Relaxed structures: Fm-3m InTe(110) on P-62m Pd2Si(11-21)

4 cells of InTe(110) on 2 of Pd2Si(11-21), with [1-1-2] along [1-213]; the film is strained by +1.4% and −3.2% in the plane and +1.0% along its normal. The learned potential PET-MAD placed the film on the substrate, for up to three pairs of terminations. DFT then relaxed up to 6 Å on each side of the interface, with the rest of the substrate held and the rest of the film rigid, and the same atoms of each slab alone.

The interface (24 In, 60 Pd, 30 Si and 24 Te atoms), relaxed in r2SCAN+rVV10:
138
Lattice="7.3482 0 0 2.3706 14.504 0 0 0 38.4" pbc="T T F"
Pd 3.293 4.772 7.363
Si 1.781 6.554 7.382
Pd 4.479 12.024 7.363
Si 2.966 13.806 7.382
Pd 0.491 1.673 7.801
Pd 6.81 7.051 7.8
Pd 1.676 8.925 7.801
Pd 7.995 14.303 7.8
Pd 5.068 2.697 7.859
Pd 6.253 9.949 7.859
Si 2.594 2.686 8.294
Si 5.468 5.139 8.298
Si 3.779 9.938 8.294
Si 6.653 12.391 8.298
Pd 2.8 0.049 8.364
Pd 8.032 4.501 8.364
Pd 3.986 7.301 8.364
Pd 9.217 11.753 8.364
Si 6.159 1.412 9.556
Si 7.345 8.664 9.556
Pd 1.56 6.815 9.778
Pd 2.745 14.067 9.778
Pd 3.362 4.684 10.146
Pd 4.548 11.936 10.146
Pd 3.813 1.872 10.223
Pd 6.072 3.798 10.225
Pd 4.999 9.124 10.223
Pd 7.258 11.05 10.225
Pd 1.058 2.214 10.541
Pd 6.182 6.566 10.539
Pd 2.243 9.466 10.541
Pd 7.368 13.818 10.539
Si 0.815 4.803 10.847
Si 3.668 7.224 10.846
Si 2 12.054 10.847
Si 4.853 14.476 10.846
Pd 6.097 1.472 12.032
Si 4.502 3.35 12.003
Pd 7.282 8.724 12.032
Si 5.687 10.602 12.003
Pd 1.725 6.617 12.504
Pd 2.911 13.868 12.504
Pd 2.167 3.806 12.557
Pd 4.428 5.727 12.557
Pd 3.353 11.058 12.557
Pd 5.613 12.979 12.557
Pd 7.924 11.424 12.879
Pd 3.429 1.273 13.001
Pd 6.72 4.081 12.987
Si 2.076 9.098 13.047
Si 0.843 1.892 13.095
Si 6.56 6.699 13.099
Pd 4.633 8.549 13.069
Si 7.762 13.984 13.112
Si 2.788 5.35 14.36
Si 4.02 12.601 14.354
Pd 4.367 3.516 14.511
Pd 5.662 10.78 14.544
Pd 1.508 0.464 14.895
Pd 6.138 1.323 14.914
Pd 2.659 7.725 14.913
Pd 7.272 8.499 14.893
Pd 7.817 5.775 14.956
Pd 9.037 13.002 14.99
Pd 6.295 13.569 15.12
Pd 5.057 6.266 15.184
Si 7.946 10.855 15.21
Pd 1.575 3.245 15.265
Pd 3.001 10.486 15.31
Si 3.692 1.447 15.576
Si 6.478 3.828 15.588
Si 4.887 8.688 15.646
Si 7.35 0.105 16.782
Pd 2.844 5.446 16.799
Pd 4.171 12.719 16.803
Si 8.51 7.316 16.853
Si 6.667 12.308 17.106
Pd 8.287 9.755 17.266
Pd 4.971 0.257 17.401
Pd 7.059 2.401 17.413
Pd 4.306 3.118 17.381
Si 5.156 5.383 17.43
Pd 2.2 1.01 17.54
Pd 6.206 7.586 17.488
Pd 3.371 8.236 17.542
Pd 5.45 10.299 17.472
Pd 7.544 5.162 17.641
Si 1.93 3.401 17.726
Si 3.106 10.649 17.785
Pd 8.929 12.499 17.875
In 3.788 13.626 19.411
In 3.67 1.774 19.709
In 7.457 8.912 19.701
Te 7.866 3.634 20.02
Te 8.103 14.158 20.049
In 5.403 5.651 20.077
Te 2.898 7.357 20.075
Te 5.178 10.984 20.188
Te 4.262 3.566 22.043
In 6.766 1.71 22.116
In 1.778 5.409 22.076
In 4.094 9.028 22.119
Te 1.941 0.031 22.177
Te 6.611 7.259 22.207
Te 9.008 10.761 22.158
In 6.674 12.591 22.162
Te 7.91 3.589 24.257
Te 2.945 7.214 24.286
Te 5.382 10.803 24.304
In 2.94 12.623 24.293
Te 7.848 14.448 24.264
In 3.013 1.788 24.433
In 5.441 5.412 24.401
In 7.915 9.115 24.402
In 6.68 1.769 26.44
In 1.762 5.395 26.44
In 4.191 9.021 26.44
In 6.621 12.647 26.44
Te 4.221 3.586 26.529
Te 6.651 7.212 26.529
Te 9.081 10.838 26.529
Te 4.162 14.464 26.529
Te 7.897 3.586 28.595
Te 2.978 7.212 28.595
Te 5.408 10.838 28.595
Te 7.838 14.464 28.595
In 3.013 1.777 28.968
In 5.442 5.403 28.968
In 7.872 9.029 28.968
In 2.954 12.655 28.968
In 6.685 1.768 30.738
In 1.766 5.394 30.738
In 4.196 9.02 30.738
In 6.626 12.646 30.738
Te 4.229 3.586 31.033
Te 6.658 7.212 31.033
Te 9.088 10.838 31.033
Te 4.17 14.464 31.033

The strained slab of Fm-3m InTe(110) alone (24 In and 24 Te atoms), relaxed in r2SCAN+rVV10:
48
Lattice="7.3482 0 0 2.3706 14.504 0 0 0 25.6" pbc="T T F"
In 2.993 1.774 7.136
In 7.853 9.027 7.134
Te 7.678 3.73 7.287
Te 3.162 7.065 7.285
Te 5.189 10.98 7.285
Te 8.022 14.315 7.288
In 5.421 5.399 7.959
In 2.933 12.649 7.959
In 6.665 1.771 9.348
In 4.176 9.023 9.348
In 1.747 5.398 9.355
In 6.604 12.648 9.356
Te 1.891 0.096 9.596
Te 4.091 3.451 9.597
Te 6.751 7.349 9.595
Te 8.95 10.702 9.597
Te 7.862 3.585 11.676
Te 2.977 7.219 11.676
Te 5.373 10.836 11.677
Te 7.836 14.47 11.676
In 5.422 5.405 11.881
In 2.933 12.656 11.882
In 2.992 1.779 11.967
In 7.851 9.03 11.967
In 6.663 1.776 13.891
In 1.745 5.402 13.891
In 4.175 9.028 13.891
In 6.604 12.654 13.891
Te 4.205 3.593 13.98
Te 6.635 7.219 13.98
Te 9.064 10.845 13.98
Te 4.146 14.471 13.98
Te 7.88 3.593 16.046
Te 2.962 7.219 16.046
Te 5.392 10.845 16.046
Te 7.821 14.471 16.046
In 2.996 1.784 16.419
In 5.426 5.41 16.419
In 7.856 9.036 16.419
In 2.937 12.662 16.419
In 6.668 1.775 18.189
In 1.75 5.401 18.189
In 4.179 9.027 18.189
In 6.609 12.653 18.189
Te 4.212 3.593 18.485
Te 6.642 7.219 18.485
Te 9.072 10.845 18.485
Te 4.153 14.471 18.485
